Relaxed structures from a DFT study of the gas-phase silylation WOF4 + SiH4 → WO(SiH3)F3 + HF

They can include metastable forms and fragments. Learned potentials proposed many of the starting structures.

The products' complex (4 F, 4 H, 1 O, 1 Si and 1 W atoms, singlet), relaxed in ωB97X-D3(BJ):
11
pbc="F F F"
W 0.861 0.597 0.269
F -0.271 1.926 -0.355
F 0.812 1.424 1.999
F -1.279 0.121 1.618
F 1.295 -1.006 1.093
O 2.192 0.82 -0.718
Si -0.472 -0.917 -1.337
H -0.752 -0.161 -2.584
H -1.746 -1.318 -0.692
H 0.342 -2.121 -1.638
H -0.981 0.636 2.345
